Relaxed structures from a DFT study of these cases:
- an O vacancy near the interface of amorphous Al2O3 on amorphous In3GaZn2O8
- an O vacancy with added H near the interface of amorphous Al2O3 on amorphous In3GaZn2O8

They can include metastable forms and reference structures, such as a clean host or a free molecule. Learned potentials proposed many of the starting structures, and made any amorphous part.

A periodic cell (Al52Ga10HIn30O157Zn20, charge +1), relaxed in r2SCAN:
270
Lattice="11 0 0 0 11 0 0 0 26.1985" pbc="T T T"
O 0.39 10.117 0.213
In 8.301 3.502 0.335
O 7.546 9.445 0.269
In 2.546 3.748 0.605
O 5.571 7.103 0.589
Zn 3.589 0.368 0.79
Zn 6.92 0.201 0.852
O 9.273 5.184 0.986
Ga 5.743 5.221 1.051
In 3.509 7.449 1.108
In 9.409 9.145 1.131
O 5.982 3.179 1.162
O 1.365 7.76 1.193
O 3.862 5.205 1.415
In 0.126 6.057 1.451
Zn 0.048 2.499 1.598
O 9.184 2.268 1.727
O 3.295 9.694 1.738
O 3.304 2.072 1.915
Zn 1.357 9.745 1.965
O 1.046 4.027 2.293
O 9.432 7.507 2.445
O 5.845 0.125 2.468
O 0.863 0.845 2.549
O 8.847 10.567 2.584
Zn 8.47 5.729 2.673
In 5.331 2.141 2.818
O 6.543 5.623 2.755
O 3.984 7.269 3.171
Zn 4.105 5.19 3.402
Ga 10.338 0.159 3.487
Ga 2.337 1.582 3.458
Zn 8.867 2.776 3.537
O 0.231 9.486 3.625
In 4.309 9.499 3.563
O 0.573 6.557 3.654
O 7.166 2 3.956
O 9.444 4.55 4.027
Ga 10.179 7.768 4.147
O 4.7 3.549 4.234
O 6.169 8.947 4.213
In 7.271 10.728 4.17
O 3.556 0.419 4.268
In 0.642 4.474 4.342
Zn 2.337 7.156 4.275
In 6.403 6.904 4.545
O 10.045 1.54 4.621
O 2.654 5.327 4.83
O 1.77 2.611 4.879
O 8.523 7.165 5.054
O 2.979 8.745 5.205
Zn 1.198 9.5 5.344
O 8.826 10.189 5.604
In 6.338 2.898 5.652
O 6.837 5.015 5.687
O 10.835 8.155 5.92
Zn 4.304 0.535 6.043
O 6.348 0.528 6
In 3.195 3.893 6.133
In 8.946 5.073 6.06
O 5.218 7.021 6.308
O 0.088 4.866 6.355
In 9.15 1.077 6.473
Zn 1.208 1.58 6.48
O 4.537 2.395 6.638
O 8.185 3.005 6.76
O 1.323 10.664 6.822
In 8.837 8.458 6.869
Zn 0.391 6.622 7.064
In 3.901 8.321 7.127
Zn 5.868 5.528 7.313
O 10.686 1.752 7.615
O 4.297 10.359 7.623
O 2.122 2.894 7.675
O 9.369 6.511 7.675
O 1.792 7.836 7.863
In 6.406 10.817 8.027
O 4.194 4.754 8.074
O 7.2 8.825 8.131
Ga 0.94 9.552 8.199
O 8.324 0.623 8.382
In 3.977 2.612 8.711
In 7.77 2.824 8.848
O 10.181 9.282 8.833
O 5.933 1.786 8.926
O 6.862 4.867 8.916
In 0.403 3.073 8.98
Zn 8.631 5.699 9.255
O 4.366 8.136 9.285
O 9.502 3.937 9.624
Zn 2.346 7.592 9.777
O 1.766 9.774 9.846
In 3.897 10.195 9.869
O 3.211 1.163 10.005
In 4.903 5.234 10.026
In 9.323 0.129 10.108
In 6.586 8.299 10.074
O 1.835 3.721 10.34
O 6.001 10.348 10.253
Ga 10.186 8.143 10.359
O 10.804 1.508 10.502
O 8.55 7.259 10.482
O 0.582 7.008 10.572
Zn 1.46 0.556 10.697
O 4.643 3.312 10.752
Zn 5.994 1.623 10.925
O 7.995 1.737 10.866
O 3.233 6.318 10.973
O 6.061 6.507 11.18
Ga 3.035 2.825 11.591
In 1.429 5.335 11.622
O 9.9 9.584 11.576
In 9.393 3.058 11.666
O 3.605 9.494 12.027
Zn 7.93 6.363 12.179
In 4.482 7.481 12.242
O 2.115 1.399 12.347
O 10.821 4.352 12.464
O 5.118 1.258 12.616
O 7.995 4.493 12.571
O 6.226 8.665 12.556
Zn 5.362 10.38 12.726
O 2.791 4.227 12.843
Ga 9.887 8.959 13.338
O 10.156 1.967 13.491
O 8.631 7.603 13.566
Ga 0.979 1.507 13.726
In 2.331 9.265 13.657
O 0.516 8.129 13.783
O 3.437 7.396 13.971
Ga 5.705 1.949 14.185
O 5.561 3.839 14.183
Al 10.625 3.883 14.155
Al 7.361 4.068 14.154
O 7.515 2.261 14.319
Zn 3.801 4.604 14.331
In 7.027 8.58 14.525
O 1.272 10.89 14.532
O 6.189 10.489 14.631
O 1.055 3.02 14.793
O 10.527 5.518 14.847
O 9.428 10.068 14.774
H 9.113 3.751 14.942
In 9.064 1.191 15.202
O 7.38 5.571 15.245
Al 0.422 6.996 15.162
O 2.914 9.248 15.707
Al 9.074 5.98 15.836
Al 3.6 7.538 15.829
O 5.176 1.539 15.946
O 4.074 5.715 15.949
O 5.615 7.621 15.88
O 1.863 6.669 16.045
O 10.038 7.491 16.153
Al 6.104 0.04 16.291
Al 5.839 5.802 16.324
Al 1.768 10.496 16.267
O 3.019 3.486 16.372
Al 9.619 9.188 16.37
Al 1.261 2.636 16.548
O 7.903 8.761 16.549
O 10.406 2.063 16.655
O 7.787 0.439 16.773
Al 2.382 5.111 16.755
O 2.066 1.111 16.863
Al 4.559 2.854 16.986
O 0.205 9.844 16.982
O 5.803 4.139 17.172
O 0.661 4.247 17.194
O 8.933 5.045 17.331
O 5.411 9.821 17.368
Al 9.827 3.51 17.512
Al 6.485 8.276 17.453
O 3.793 7.718 17.829
O 8.08 2.833 17.895
O 6.703 6.397 17.876
Al 7.332 4.424 18.056
O 2.553 10.232 18.219
Al 7.9 1.181 18.378
Al 4.042 9.367 18.361
O 4.215 2.013 18.477
O 2.55 5.293 18.493
Al 2.554 1.098 18.725
Al 0.792 9.616 18.694
O 1.426 2.51 18.867
Al 2.695 6.948 18.982
Al 1.111 4.338 19.128
O 1.296 7.976 19.129
O 6.456 0.541 19.181
O 6.791 8.517 19.215
O 10.188 3.457 19.295
O 10.126 9.072 19.308
O 9.321 0.849 19.389
O 0.022 5.715 19.512
O 0.76 0.166 19.635
Al 10.887 1.81 19.616
Al 7.213 6.79 19.647
O 7.526 4.74 19.82
Al 10.653 7.418 19.929
Al 5.064 1.498 19.974
Al 9.429 5.026 20.071
O 8.912 6.798 20.057
O 4.513 9.327 20.144
Al 6.37 9.948 20.304
Al 9.478 10.333 20.313
O 3.362 0.824 20.404
O 3.419 6.781 20.567
O 5.916 6.363 20.813
O 5.919 2.811 20.941
O 1.842 4.289 20.915
O 7.959 10.175 21.093
O 0.419 1.885 21.345
Al 6.106 4.624 21.292
Al 4.826 7.738 21.303
O 5.559 0.329 21.419
Al 0.929 0.168 21.53
Al 3.772 10.426 21.523
Al 2.946 5.479 21.649
O 0.163 7.405 21.642
O 2.05 9.803 21.581
O 9.774 4.661 21.765
O 10.383 10.389 21.803
O 6.179 8.736 21.955
Al 1.386 3.078 22.118
O 4.365 4.543 22.185
Al 6.45 1.665 22.276
Al 1.7 8.144 22.422
Al 0.16 5.757 22.596
O 3.643 8.303 22.585
O 8.138 2.142 22.698
Al 7.564 9.49 22.672
O 7.158 4.779 22.801
O 1.941 6.315 22.822
Al 8.714 3.871 22.934
O 2.785 2.374 22.985
O 0.707 4.065 23.344
O 3.962 10.885 23.341
O 1.006 0.398 23.484
Al 4.143 3.378 23.511
O 8.985 8.845 23.511
Al 10.451 9.963 23.496
O 7.038 10.985 23.634
O 5.582 2.347 23.684
Al 2.643 0.859 23.915
O 0.746 8.776 23.897
O 10.125 5.944 24.012
O 5.024 6.413 24.012
Al 6.556 5.71 24.221
Al 4.138 7.865 24.211
Al 8.373 1.234 24.254
Al 5.387 10.745 24.392
Al 9.296 7.36 24.511
O 9.803 0.277 24.608
O 9.288 3.472 24.574
O 7.58 7.044 24.849
O 5.392 9.039 24.821
Al 10.981 4.076 24.935
O 4.009 3.384 25.286
Al 0.496 0.695 25.386
O 2.823 8.034 25.359
O 2.323 0.752 25.599
Al 5.677 2.575 25.607
O 6.568 4.545 25.555
O 7.441 1.742 25.67
Al 1.026 8.43 25.666
O 5.171 0.737 25.849
O 0.376 2.446 25.833
Al 6.563 8.157 25.828
O 10.252 7.839 25.9
O 1.053 5.03 25.993

A periodic cell (Al52Ga10HIn30O157Zn20, charge +2, net moment 1 μB), relaxed in r2SCAN:
270
Lattice="11 0 0 0 11 0 0 0 26.1985" pbc="T T T"
O 0.332 10.07 0.216
O 7.538 9.479 0.253
In 8.248 3.515 0.414
In 2.561 3.766 0.638
O 5.551 7.165 0.634
Zn 6.924 0.238 0.809
Zn 3.6 0.348 0.772
O 9.217 5.187 1.032
Ga 5.737 5.276 1.052
In 3.477 7.465 1.108
In 9.395 9.12 1.078
O 5.99 3.203 1.165
O 1.326 7.739 1.168
O 3.86 5.229 1.43
In 0.079 6.052 1.407
Zn 0.059 2.454 1.617
O 9.197 2.243 1.736
O 3.273 9.687 1.742
O 3.306 2.053 1.912
Zn 1.338 9.71 1.958
O 1.048 4.003 2.275
O 5.849 0.118 2.446
O 9.422 7.512 2.423
O 0.868 0.814 2.555
O 8.848 10.531 2.577
Zn 8.449 5.742 2.727
In 5.339 2.136 2.8
O 6.513 5.636 2.782
O 3.938 7.284 3.186
Zn 4.119 5.196 3.419
Ga 10.334 0.12 3.473
Ga 2.346 1.555 3.453
Zn 8.887 2.731 3.555
O 0.556 6.545 3.628
O 0.238 9.46 3.637
In 4.271 9.476 3.572
O 7.171 1.979 3.953
O 9.439 4.513 4.03
Ga 10.174 7.763 4.125
In 7.256 10.699 4.13
O 4.702 3.53 4.232
O 3.545 0.393 4.282
In 0.643 4.478 4.306
Zn 2.302 7.151 4.287
O 6.117 8.947 4.282
O 10.063 1.479 4.645
In 6.388 6.896 4.57
O 2.65 5.313 4.823
O 1.771 2.599 4.869
O 8.514 7.12 5.027
O 2.91 8.755 5.241
Zn 1.146 9.521 5.391
In 6.322 2.877 5.641
O 8.791 10.125 5.579
O 6.839 4.981 5.726
O 10.813 8.124 5.914
Zn 4.328 0.513 6.034
O 6.376 0.539 6.01
In 3.155 3.882 6.147
In 8.958 5.022 6.059
O 0.113 4.865 6.316
O 5.131 6.916 6.279
Zn 1.105 1.645 6.444
In 9.106 0.987 6.455
O 4.502 2.377 6.63
O 8.186 2.959 6.759
In 8.833 8.396 6.859
O 0.972 10.739 6.855
Zn 0.384 6.595 7.058
In 3.877 8.272 7.118
Zn 5.83 5.478 7.332
O 10.55 2.171 7.415
O 4.28 10.32 7.597
O 2.057 2.816 7.707
O 9.352 6.436 7.671
O 1.759 7.811 7.857
O 7.143 8.761 8.031
In 6.419 10.777 8.014
O 4.13 4.703 8.074
Ga 0.873 9.502 8.207
O 8.367 0.585 8.387
In 3.97 2.553 8.696
O 10.132 9.179 8.815
O 5.939 1.734 8.907
In 7.768 2.785 8.858
O 6.799 4.826 8.921
In 0.361 3.093 9.12
O 4.356 8.054 9.242
Zn 8.603 5.62 9.254
O 9.421 3.87 9.719
Zn 2.255 7.533 9.795
O 1.783 9.678 9.812
In 3.917 10.124 9.84
O 3.24 1.098 9.991
In 6.535 8.201 9.963
In 4.796 5.207 10.055
In 9.249 0.068 10.184
O 10.855 1.334 10.245
O 6.034 10.261 10.203
Ga 10.136 8.066 10.35
O 1.85 3.773 10.359
O 8.482 7.215 10.425
Zn 1.48 0.45 10.645
O 0.511 6.921 10.61
O 4.616 3.253 10.718
Zn 5.937 1.635 10.906
O 7.946 1.675 10.889
O 3.177 6.326 11.023
O 5.995 6.488 11.171
O 9.841 9.53 11.54
Ga 2.982 2.764 11.561
In 1.409 5.336 11.82
In 9.199 2.965 11.881
O 3.672 9.542 11.986
Zn 7.86 6.412 12.144
O 2.057 1.309 12.291
In 4.445 7.487 12.267
O 10.852 3.977 12.396
O 7.96 4.567 12.637
O 6.206 8.629 12.584
O 5.272 1.262 12.678
Zn 5.449 10.383 12.704
O 2.863 4.107 12.822
O 9.986 1.397 13.301
Ga 9.891 8.981 13.319
O 8.639 7.608 13.508
Ga 0.814 1.415 13.599
In 2.423 9.449 13.644
O 0.58 8.378 13.754
O 0.873 5.671 13.992
O 3.39 7.523 13.99
Al 0.001 4.188 14.125
Ga 5.848 2.025 14.217
O 5.565 3.885 14.22
Al 7.319 4.235 14.223
Zn 3.725 4.468 14.397
O 7.66 2.481 14.49
In 7.054 8.573 14.492
O 1.304 10.942 14.58
O 0.978 2.861 14.714
O 6.317 10.502 14.654
O 9.342 9.925 14.853
H 9.592 4.338 14.95
Al 0.708 7.072 14.957
In 9.107 1.107 15.217
O 7.325 5.652 15.351
O 3.065 9.383 15.707
Al 3.614 7.63 15.837
O 5.227 1.573 15.942
O 4.028 5.773 15.901
O 10.207 7.273 15.891
O 5.64 7.664 15.887
O 1.904 6.887 16.21
Al 6.125 0.069 16.299
O 2.997 3.539 16.279
Al 8.678 6.447 16.293
Al 9.8 8.996 16.318
Al 1.839 10.534 16.277
Al 5.743 5.816 16.364
Al 1.227 2.643 16.486
O 10.379 2.09 16.648
O 8.122 8.232 16.643
Al 2.337 5.2 16.71
O 7.828 0.345 16.795
O 2.061 1.155 16.887
O 0.294 9.752 16.945
Al 4.512 2.867 16.971
O 0.631 4.317 17.008
O 5.731 4.166 17.202
Al 9.813 3.597 17.418
O 8.878 5.14 17.45
O 5.49 9.823 17.365
Al 6.474 8.252 17.482
O 8.053 2.858 17.814
O 6.65 6.398 17.902
O 3.878 7.747 17.855
Al 7.265 4.408 18.099
O 2.592 10.263 18.206
Al 7.91 1.208 18.352
Al 4.082 9.409 18.353
O 4.191 2.046 18.469
O 2.538 5.311 18.455
Al 2.525 1.145 18.735
Al 0.841 9.637 18.686
O 1.414 2.595 18.815
Al 2.717 6.971 18.956
O 6.446 0.601 19.147
Al 1.119 4.384 19.135
O 10.18 3.505 19.2
O 1.331 8.01 19.152
O 6.797 8.538 19.221
O 10.149 9.107 19.264
O 9.327 0.884 19.363
O 0.027 5.761 19.443
O 0.795 0.23 19.564
Al 10.875 1.865 19.56
Al 7.198 6.809 19.687
O 7.493 4.765 19.84
Al 10.664 7.451 19.907
Al 5.062 1.561 19.979
Al 9.424 5.052 19.982
O 8.914 6.827 19.997
O 4.515 9.379 20.136
Al 6.359 9.999 20.294
Al 9.468 10.357 20.271
O 3.337 0.899 20.413
O 3.415 6.798 20.558
O 1.825 4.331 20.918
O 5.908 6.404 20.85
O 5.906 2.856 20.964
O 7.954 10.214 21.062
O 0.42 1.923 21.29
Al 6.101 4.654 21.331
Al 4.808 7.782 21.307
O 5.558 0.384 21.385
Al 0.939 0.208 21.485
O 2.056 9.836 21.546
Al 3.775 10.497 21.494
O 0.132 7.443 21.623
O 9.816 4.659 21.652
Al 2.925 5.522 21.665
O 10.395 10.417 21.745
O 6.154 8.8 21.956
Al 1.354 3.111 22.109
O 4.345 4.591 22.212
Al 6.49 1.696 22.31
Al 1.677 8.176 22.4
Al 0.091 5.778 22.55
O 3.607 8.296 22.586
O 8.152 2.299 22.696
Al 7.534 9.587 22.662
O 7.158 4.87 22.827
O 1.868 6.329 22.821
O 2.745 2.426 23.015
Al 8.789 4.095 22.986
O 0.623 4.069 23.345
O 3.963 10.927 23.302
O 0.998 0.429 23.438
Al 10.421 10.008 23.444
Al 4.123 3.414 23.523
O 8.95 8.908 23.486
O 7.008 0.094 23.57
O 5.568 2.4 23.692
O 9.801 5.898 23.794
Al 2.632 0.87 23.891
O 0.714 8.815 23.87
O 4.97 6.441 24.081
Al 6.518 5.765 24.241
Al 4.109 7.911 24.218
Al 8.519 1.505 24.269
Al 9.213 7.387 24.438
Al 5.39 10.806 24.359
O 9.812 0.329 24.58
O 9.316 3.365 24.611
O 5.354 9.1 24.823
O 7.518 7.115 24.856
Al 0.042 3.866 24.972
O 3.99 3.4 25.307
Al 0.508 0.615 25.373
O 2.785 8.05 25.356
O 2.326 0.624 25.567
Al 5.67 2.599 25.598
O 6.564 4.601 25.578
Al 0.993 8.412 25.631
O 7.441 1.787 25.668
O 5.17 0.771 25.84
O 10.236 7.764 25.822
Al 6.515 8.215 25.835
O 0.44 2.345 25.863
O 0.992 4.97 25.974

A periodic cell (Al52Ga10HIn30O157Zn20, charge +1), relaxed in r2SCAN:
270
Lattice="11 0 0 0 11 0 0 0 26.1985" pbc="T T T"
O 0.371 10.116 0.213
O 7.545 9.455 0.266
In 8.275 3.505 0.356
In 2.538 3.758 0.612
O 5.562 7.119 0.594
Zn 3.58 0.372 0.787
Zn 6.927 0.21 0.855
O 9.257 5.182 0.98
Ga 5.733 5.236 1.054
In 3.499 7.458 1.111
In 9.409 9.149 1.119
O 5.974 3.184 1.167
O 1.358 7.766 1.186
O 3.853 5.214 1.42
In 0.109 6.068 1.428
Zn 0.038 2.49 1.607
O 9.175 2.261 1.728
O 3.284 9.701 1.739
O 3.292 2.073 1.914
Zn 1.348 9.752 1.964
O 1.038 4.023 2.281
O 9.433 7.504 2.423
O 5.84 0.121 2.468
O 0.855 0.842 2.558
O 8.834 10.565 2.58
Zn 8.46 5.735 2.673
In 5.318 2.137 2.818
O 6.533 5.631 2.757
O 3.98 7.278 3.174
Zn 4.103 5.196 3.412
Ga 10.319 0.158 3.492
Ga 2.33 1.586 3.462
Zn 8.855 2.773 3.539
O 0.575 6.558 3.631
O 0.215 9.485 3.613
In 4.307 9.511 3.556
O 7.152 1.999 3.959
O 9.431 4.549 4.015
Ga 10.181 7.763 4.126
O 4.69 3.547 4.234
O 6.154 8.957 4.243
In 7.262 10.733 4.174
O 3.563 0.435 4.27
In 0.635 4.481 4.321
Zn 2.333 7.16 4.274
O 10.029 1.543 4.622
In 6.396 6.91 4.553
O 2.649 5.33 4.834
O 1.76 2.62 4.876
O 8.524 7.167 5.029
O 2.962 8.77 5.188
Zn 1.181 9.522 5.33
In 6.316 2.913 5.647
O 8.825 10.207 5.596
O 6.832 5.027 5.691
O 10.838 8.151 5.899
O 6.34 0.541 6.014
Zn 4.296 0.551 6.051
In 8.942 5.059 6.054
In 3.152 3.895 6.154
O 0.086 4.876 6.322
O 5.169 6.985 6.288
In 9.122 1.087 6.482
Zn 1.162 1.611 6.479
O 4.523 2.411 6.651
O 8.138 3.005 6.777
In 8.853 8.455 6.838
O 1.271 10.688 6.813
Zn 0.389 6.613 7.049
In 3.89 8.329 7.093
Zn 5.845 5.515 7.319
O 10.63 1.885 7.559
O 4.284 10.37 7.643
O 2.101 2.872 7.702
O 9.356 6.492 7.662
O 1.799 7.82 7.823
O 7.154 8.816 8.005
In 6.403 10.83 8.032
O 4.165 4.75 8.096
Ga 0.927 9.522 8.157
O 8.313 0.632 8.418
In 3.951 2.612 8.72
O 10.164 9.253 8.744
In 7.769 2.826 8.879
O 6.824 4.867 8.932
O 5.905 1.784 8.981
In 0.363 3.039 9.061
Zn 8.647 5.637 9.241
O 4.349 8.089 9.235
O 9.466 3.903 9.706
Zn 2.361 7.6 9.75
O 1.804 9.715 9.793
In 6.539 8.194 9.892
In 3.927 10.192 9.873
In 4.843 5.224 10.044
O 3.193 1.171 10.06
In 9.23 0.14 10.191
O 1.885 3.764 10.312
Ga 10.121 8.14 10.262
O 6.04 10.229 10.251
O 10.808 1.419 10.427
O 0.525 7.005 10.433
O 8.498 7.248 10.399
Zn 1.408 0.425 10.664
O 4.578 3.321 10.831
O 7.942 1.754 10.92
Zn 5.949 1.787 10.975
O 3.198 6.327 11.04
O 6.017 6.527 11.156
Ga 2.925 2.684 11.532
In 1.339 5.434 11.535
O 9.856 9.556 11.504
In 9.299 2.969 11.902
O 3.698 9.511 11.982
Zn 7.884 6.435 12.134
O 2.005 1.243 12.34
O 0.014 3.935 12.292
In 4.497 7.494 12.29
O 7.981 4.555 12.57
Zn 5.553 10.348 12.632
O 5.26 1.204 12.665
O 6.249 8.59 12.704
O 2.65 3.939 12.973
O 9.943 1.344 13.313
Ga 9.92 8.966 13.283
O 8.683 7.585 13.498
Ga 0.742 1.234 13.642
Al 0.988 4.013 13.716
O 0.615 8.345 13.685
In 2.474 9.405 13.66
O 1.001 5.709 13.851
O 3.443 7.491 14.008
O 5.53 3.78 14.062
Al 7.261 4.189 14.116
Ga 5.862 1.908 14.226
Zn 3.81 4.488 14.376
O 7.65 2.475 14.487
In 7.143 8.6 14.59
O 1.296 10.825 14.624
O 6.373 10.575 14.659
O 0.959 2.688 14.775
O 9.41 9.916 14.817
H 9.616 4.678 14.869
Al 0.726 7.032 14.892
In 9.07 1.083 15.235
O 7.262 5.586 15.263
O 3.076 9.332 15.736
Al 9.002 5.87 15.793
O 10.188 7.218 15.806
O 4.063 5.732 15.903
Al 3.642 7.589 15.857
O 5.651 7.651 15.928
O 5.207 1.557 15.961
O 1.9 6.817 16.173
Al 6.123 0.056 16.328
O 2.979 3.507 16.291
Al 9.776 8.921 16.291
Al 1.828 10.453 16.322
Al 5.79 5.834 16.381
Al 1.19 2.585 16.555
O 8.076 8.504 16.614
O 10.346 2.049 16.698
Al 2.343 5.161 16.734
O 7.802 0.397 16.82
O 2.03 1.088 16.918
Al 4.51 2.855 16.985
O 0.279 9.661 16.974
O 0.633 4.267 17.088
O 5.742 4.149 17.192
O 8.869 5.065 17.366
O 5.485 9.807 17.389
Al 9.776 3.527 17.492
Al 6.556 8.253 17.486
O 8.033 2.838 17.912
O 6.655 6.377 17.939
O 3.846 7.705 17.861
Al 7.274 4.425 18.09
O 2.582 10.201 18.233
Al 7.897 1.184 18.4
Al 4.088 9.358 18.361
O 4.178 2.014 18.479
O 2.539 5.28 18.476
Al 2.514 1.085 18.75
Al 0.821 9.581 18.716
O 1.403 2.542 18.832
Al 2.714 6.937 18.98
Al 1.101 4.348 19.124
O 6.441 0.555 19.193
O 1.32 7.957 19.188
O 6.82 8.52 19.246
O 10.173 3.469 19.267
O 10.153 9.066 19.336
O 9.321 0.847 19.404
O 0.011 5.716 19.491
O 0.791 0.186 19.589
Al 10.872 1.82 19.591
Al 7.21 6.787 19.688
O 7.508 4.735 19.854
Al 5.044 1.508 19.981
Al 10.658 7.41 19.953
Al 9.419 5.023 20.061
O 8.913 6.793 20.072
O 4.523 9.33 20.152
Al 6.364 9.956 20.321
Al 9.464 10.323 20.314
O 3.341 0.834 20.422
O 3.434 6.764 20.571
O 1.834 4.295 20.915
O 5.921 6.37 20.857
O 5.898 2.813 20.955
O 7.952 10.192 21.108
O 0.423 1.891 21.316
Al 6.101 4.622 21.313
Al 4.825 7.741 21.32
O 5.543 0.333 21.423
Al 0.937 0.176 21.509
Al 3.769 10.426 21.527
O 2.044 9.8 21.568
O 9.781 4.65 21.75
Al 2.941 5.479 21.659
O 0.146 7.395 21.666
O 10.392 10.397 21.786
O 6.172 8.751 21.975
Al 1.377 3.08 22.114
O 4.358 4.547 22.201
Al 6.447 1.658 22.288
Al 1.691 8.143 22.424
Al 0.145 5.747 22.606
O 3.63 8.306 22.587
O 8.132 2.166 22.679
Al 7.555 9.516 22.69
O 7.157 4.788 22.818
O 1.929 6.31 22.83
Al 8.716 3.891 22.933
O 2.775 2.381 22.99
O 0.687 4.053 23.348
O 3.955 10.887 23.343
O 1.001 0.407 23.466
Al 4.135 3.379 23.519
O 8.983 8.861 23.511
Al 10.449 9.98 23.483
O 7.032 0.022 23.629
O 5.574 2.351 23.694
Al 2.635 0.86 23.91
O 0.741 8.789 23.893
O 10.063 5.915 23.995
O 5.016 6.428 24.019
Al 6.548 5.724 24.229
Al 4.135 7.882 24.215
Al 8.406 1.314 24.26
Al 5.386 10.765 24.393
Al 9.284 7.363 24.5
O 9.803 0.295 24.599
O 9.278 3.404 24.57
O 5.388 9.057 24.823
Al 10.972 4.034 24.944
O 7.569 7.061 24.851
O 3.998 3.387 25.295
Al 0.489 0.688 25.384
O 2.817 8.046 25.359
O 2.312 0.733 25.593
Al 5.665 2.575 25.614
O 6.56 4.561 25.565
O 7.431 1.75 25.678
Al 1.022 8.435 25.661
O 0.377 2.433 25.842
Al 6.554 8.171 25.831
O 5.162 0.745 25.856
O 10.254 7.827 25.887
O 1.031 5.023 25.982
